Relaxed structures from a DFT study of O2 adsorbed on bare β-Si3N4(0001)

They can include metastable forms and reference structures, such as a clean host or a free molecule. Learned potentials proposed many of the starting structures, and made any amorphous part.

A slab (H18N60O2Si45), relaxed in r2SCAN+rVV10 with the first 60 atoms held:
125
Lattice="13.1581 0 0 -6.5791 11.3953 0 0 0 24" pbc="T T F"
H 10.907 0.976 5
H 6.859 1.361 5
H 1.971 1.461 5
H 4.328 4.775 5
H 0.28 5.159 5
H 8.55 5.26 5
H -2.251 8.573 5
H 6.859 8.957 5
H 1.971 9.058 5
H 4.546 1.866 5.36
H -0.657 2.727 5.36
H 9.268 3.005 5.359
H -2.033 5.664 5.36
H 5.922 6.525 5.36
H 2.689 6.803 5.359
H 4.546 9.463 5.36
H -0.657 10.323 5.36
H -3.89 10.602 5.359
N 8.772 0 6.197
Si 10.487 0.212 6.197
Si 7.731 1.379 6.197
Si 1.52 2.207 6.197
N -0.203 2.392 6.197
N 4.609 2.426 6.197
N 8.752 2.779 6.197
N 2.193 3.798 6.197
Si 3.908 4.011 6.197
Si 1.152 5.177 6.197
Si 8.099 6.006 6.197
N -1.97 6.225 6.197
N 6.376 6.191 6.197
N 2.173 6.577 6.197
N -4.386 7.597 6.197
Si -2.672 7.809 6.197
Si 7.731 8.975 6.197
Si 1.52 9.804 6.197
N -0.203 9.989 6.197
N 4.609 10.023 6.197
N -4.406 10.375 6.197
N 4.386 0 7.649
N 10.985 1.02 7.649
N 1.97 1.372 7.649
N 6.782 1.406 7.649
Si 5.059 1.591 7.649
Si -1.152 2.42 7.649
Si 9.251 3.586 7.649
N -2.193 3.799 7.649
N 4.406 4.818 7.649
N 0.203 5.205 7.649
N 8.549 5.171 7.649
Si -1.52 5.389 7.649
Si 5.427 6.218 7.649
Si 2.672 7.384 7.649
N 4.386 7.597 7.649
N -2.173 8.617 7.649
N 1.97 8.969 7.649
N 6.782 9.003 7.649
Si 5.059 9.188 7.649
Si -1.152 10.017 7.649
Si -3.908 11.183 7.649
N 8.788 0.006 9.136
Si 10.516 0.185 9.08
Si 7.75 1.404 9.073
Si 1.495 2.222 9.06
N -0.231 2.362 9.115
N 4.642 2.414 9.11
N 8.742 2.821 9.117
N 2.191 3.796 9.123
Si 3.918 3.989 9.071
Si 1.153 5.213 9.109
Si 8.063 6.006 9.074
N -1.939 6.216 9.102
N 6.347 6.178 9.108
N 2.157 6.616 9.112
N 8.769 7.596 9.124
Si -2.66 7.783 9.072
Si 7.738 8.994 9.075
Si 1.497 9.799 9.082
N -0.229 9.964 9.112
N 4.653 10.014 9.116
N -4.427 10.411 9.108
N 6.812 1.324 10.539
N 1.955 1.397 10.532
N 4.357 4.836 10.52
N 0.214 5.106 10.544
N -2.275 8.653 10.535
N 6.796 8.927 10.542
N 2.024 9.029 10.549
N 4.374 0.007 10.586
N 10.963 1.03 10.577
Si 5.082 1.579 10.626
Si -1.202 2.461 10.567
Si 9.221 3.617 10.647
N 10.944 3.809 10.613
N 8.567 5.232 10.552
Si -1.496 5.399 10.628
Si 5.403 6.224 10.629
N 4.358 7.591 10.605
Si 5.058 9.16 10.638
Si -1.176 10.013 10.63
Si -3.911 11.18 10.626
Si 2.63 7.362 10.674
Si 7.942 1.445 11.796
Si 1.578 2.391 11.811
Si 3.929 3.818 11.788
Si 7.896 6.169 11.801
Si -2.754 7.611 11.785
Si 7.914 9.08 11.804
Si 1.322 9.918 11.803
Si 3.856 11.352 11.799
N 4.637 2.395 12.024
N -0.102 2.55 12.017
N 8.761 2.797 12.04
Si 1.144 5.267 12.028
N -2.059 6.198 11.987
N 6.315 6.179 12.044
N 2.057 6.619 12.039
N -0.259 9.988 12.037
N 4.652 9.99 12.046
N -4.424 10.435 12.04
N 2.286 3.84 12.237
N 8.731 7.625 12.266
N 2.183 11.376 12.255
O -0.523 3.365 13.073
O 0.054 4.805 13.206

A slab (H18N60O2Si45), relaxed in r2SCAN+rVV10 with the first 60 atoms held:
125
Lattice="13.1581 0 0 -6.5791 11.3953 0 0 0 24" pbc="T T F"
H 10.907 0.976 5
H 6.859 1.361 5
H 1.971 1.461 5
H 4.328 4.775 5
H 0.28 5.159 5
H 8.55 5.26 5
H -2.251 8.573 5
H 6.859 8.957 5
H 1.971 9.058 5
H 4.546 1.866 5.36
H -0.657 2.727 5.36
H 9.268 3.005 5.359
H -2.033 5.664 5.36
H 5.922 6.525 5.36
H 2.689 6.803 5.359
H 4.546 9.463 5.36
H -0.657 10.323 5.36
H -3.89 10.602 5.359
N 8.772 0 6.197
Si 10.487 0.212 6.197
Si 7.731 1.379 6.197
Si 1.52 2.207 6.197
N -0.203 2.392 6.197
N 4.609 2.426 6.197
N 8.752 2.779 6.197
N 2.193 3.798 6.197
Si 3.908 4.011 6.197
Si 1.152 5.177 6.197
Si 8.099 6.006 6.197
N -1.97 6.225 6.197
N 6.376 6.191 6.197
N 2.173 6.577 6.197
N -4.386 7.597 6.197
Si -2.672 7.809 6.197
Si 7.731 8.975 6.197
Si 1.52 9.804 6.197
N -0.203 9.989 6.197
N 4.609 10.023 6.197
N -4.406 10.375 6.197
N 4.386 0 7.649
N 10.985 1.02 7.649
N 1.97 1.372 7.649
N 6.782 1.406 7.649
Si 5.059 1.591 7.649
Si -1.152 2.42 7.649
Si 9.251 3.586 7.649
N -2.193 3.799 7.649
N 4.406 4.818 7.649
N 0.203 5.205 7.649
N 8.549 5.171 7.649
Si -1.52 5.389 7.649
Si 5.427 6.218 7.649
Si 2.672 7.384 7.649
N 4.386 7.597 7.649
N -2.173 8.617 7.649
N 1.97 8.969 7.649
N 6.782 9.003 7.649
Si 5.059 9.188 7.649
Si -1.152 10.017 7.649
Si -3.908 11.183 7.649
N 8.781 0.007 9.127
Si 10.509 0.188 9.095
Si 7.749 1.406 9.073
Si 1.495 2.203 9.093
N -0.232 2.357 9.111
N 4.651 2.413 9.112
N 8.741 2.821 9.112
N 2.196 3.796 9.117
Si 3.922 3.978 9.072
Si 1.168 5.197 9.073
Si 8.069 6.012 9.072
N -1.926 6.217 9.112
N 6.349 6.161 9.109
N 2.148 6.62 9.108
N -4.393 7.607 9.13
Si -2.655 7.785 9.076
Si 7.745 9.017 9.081
Si 1.494 9.809 9.075
N -0.228 9.955 9.11
N 4.652 10.01 9.111
N -4.422 10.425 9.116
N 6.818 1.341 10.543
N 4.341 4.813 10.541
N 0.24 5.104 10.547
N 8.592 5.242 10.545
N 4.376 7.566 10.55
N -2.247 8.621 10.547
N 2.044 9.049 10.543
N 10.96 0.992 10.584
N 1.996 1.432 10.563
Si 5.086 1.573 10.63
Si -1.198 2.415 10.589
Si 9.242 3.62 10.63
N 10.956 3.804 10.56
Si -1.49 5.379 10.633
Si 5.407 6.187 10.625
Si 2.654 7.405 10.631
N 6.804 8.969 10.577
Si 5.073 9.122 10.577
Si -1.165 10 10.636
Si -3.898 11.214 10.639
N -2.184 11.393 10.577
Si 7.941 1.481 11.802
Si 3.905 3.775 11.806
Si 1.391 5.24 11.795
Si 7.907 6.156 11.797
Si -2.704 7.569 11.796
Si -5.186 9.066 11.816
Si 1.353 9.97 11.797
Si 10.459 0.062 11.933
Si 1.44 2.305 11.922
N 4.652 2.38 12.04
N -0.227 2.669 12.012
N 8.776 2.828 12.034
N -1.942 6.184 12.035
N 6.325 6.186 12.033
N 2.168 6.62 12.026
N 4.37 9.827 12.003
N -0.231 9.967 12.029
N -4.326 10.389 12.037
N 8.749 0.031 12.276
N 2.248 3.813 12.273
N 8.773 7.588 12.261
O 0.423 1.508 12.912
O 5.105 10.943 12.886

A slab (H18N60O2Si45), relaxed in r2SCAN+rVV10 with the first 60 atoms held:
125
Lattice="13.1581 0 0 -6.5791 11.3953 0 0 0 24" pbc="T T F"
H 10.907 0.976 5
H 6.859 1.361 5
H 1.971 1.461 5
H 4.328 4.775 5
H 0.28 5.159 5
H 8.55 5.26 5
H -2.251 8.573 5
H 6.859 8.957 5
H 1.971 9.058 5
H 4.546 1.866 5.36
H -0.657 2.727 5.36
H 9.268 3.005 5.359
H -2.033 5.664 5.36
H 5.922 6.525 5.36
H 2.689 6.803 5.359
H 4.546 9.463 5.36
H -0.657 10.323 5.36
H -3.89 10.602 5.359
N 8.772 0 6.197
Si 10.487 0.212 6.197
Si 7.731 1.379 6.197
Si 1.52 2.207 6.197
N -0.203 2.392 6.197
N 4.609 2.426 6.197
N 8.752 2.779 6.197
N 2.193 3.798 6.197
Si 3.908 4.011 6.197
Si 1.152 5.177 6.197
Si 8.099 6.006 6.197
N -1.97 6.225 6.197
N 6.376 6.191 6.197
N 2.173 6.577 6.197
N -4.386 7.597 6.197
Si -2.672 7.809 6.197
Si 7.731 8.975 6.197
Si 1.52 9.804 6.197
N -0.203 9.989 6.197
N 4.609 10.023 6.197
N -4.406 10.375 6.197
N 4.386 0 7.649
N 10.985 1.02 7.649
N 1.97 1.372 7.649
N 6.782 1.406 7.649
Si 5.059 1.591 7.649
Si -1.152 2.42 7.649
Si 9.251 3.586 7.649
N -2.193 3.799 7.649
N 4.406 4.818 7.649
N 0.203 5.205 7.649
N 8.549 5.171 7.649
Si -1.52 5.389 7.649
Si 5.427 6.218 7.649
Si 2.672 7.384 7.649
N 4.386 7.597 7.649
N -2.173 8.617 7.649
N 1.97 8.969 7.649
N 6.782 9.003 7.649
Si 5.059 9.188 7.649
Si -1.152 10.017 7.649
Si -3.908 11.183 7.649
N 8.786 0.014 9.135
Si 10.516 0.193 9.086
Si 7.742 1.403 9.073
Si 1.477 2.185 9.084
N -0.233 2.341 9.109
N 4.629 2.417 9.095
N 8.729 2.817 9.101
N 2.152 3.785 9.129
Si 3.881 3.962 9.053
Si 1.146 5.21 9.089
Si 8.087 6.011 9.122
N -1.918 6.219 9.106
N 6.361 6.179 9.127
N 2.149 6.621 9.113
Si -2.633 7.787 9.092
Si 7.709 9.011 9.143
Si 1.514 9.821 9.065
N -0.197 10.008 9.076
N 4.626 10.008 9.095
N -4.429 10.422 9.104
N -4.372 7.611 9.185
N 6.803 1.358 10.533
N 10.97 3.771 10.546
N 4.293 4.82 10.457
Si 5.294 6.188 10.498
N -2.167 8.719 10.483
N 1.971 9.032 10.539
N 4.411 0.046 10.581
N 10.936 1.031 10.563
N 2.015 1.399 10.577
Si 5.073 1.64 10.634
Si -1.146 2.407 10.638
Si 9.255 3.567 10.613
N 0.221 5.188 10.586
N 8.575 5.207 10.59
Si -1.526 5.361 10.62
Si 2.624 7.426 10.639
N 4.358 7.597 10.578
N 6.76 8.991 10.595
Si 5.044 9.199 10.628
Si -1.09 10.092 10.581
Si -3.862 11.203 10.571
Si -3.266 8.725 11.736
Si 10.389 0.02 11.814
Si 7.902 1.495 11.816
Si 1.414 2.432 11.799
Si 1.403 5.269 11.818
Si 9.328 6.189 11.762
Si 1.349 9.977 11.813
Si 4.042 3.961 11.922
N -2.215 6.176 11.929
N -4.211 10.111 11.869
N -0.174 2.469 12.008
N 4.693 2.477 12.018
N 8.789 2.807 12.03
N 4.377 9.941 11.965
N -0.239 10.037 12.023
N 2.19 6.645 12.052
N 5.879 5.933 12.237
Si 7.496 9.044 12.206
N 8.719 0.047 12.285
N 2.283 3.852 12.27
N 8.708 7.656 12.267
O 5.114 5.121 12.859
O 6.646 9.22 13.457
